Relaxed surfaces of Zr2GeN (P63/mmc)

Miller indices refer to the conventional cell with roughly a = 3.3 Å, c = 13.2 Å. A slab's termination, or an adsorbate's site, needn't be the most stable one. Unless it was free, the lattice is the bulk crystal's, which may come from another functional.

A (0001) slab with Ge2 beyond the crystal's formula (Ge6N4Zr8), relaxed in r2SCAN:
18
Lattice="3.2896 0 0 0 5.6977 0 0 0 28.5362" pbc="T T F"
Ge 0 2.176 7.367
Ge 1.645 4.216 7.364
Zr 1.645 1.008 9.509
Zr 0 3.845 9.737
N 0 0.074 10.847
N 1.645 2.838 10.882
Zr 0 1.913 12.139
Zr 1.645 4.794 12.154
Ge 1.645 0.979 14.275
Ge 0 3.827 14.262
Zr 0 1.945 16.382
Zr 1.645 4.762 16.397
N 1.645 2.922 17.689
N 0 5.687 17.654
Zr 1.645 0.996 18.8
Zr 0 3.857 19.027
Ge 0 1.367 21.172
Ge 1.645 5.025 21.169
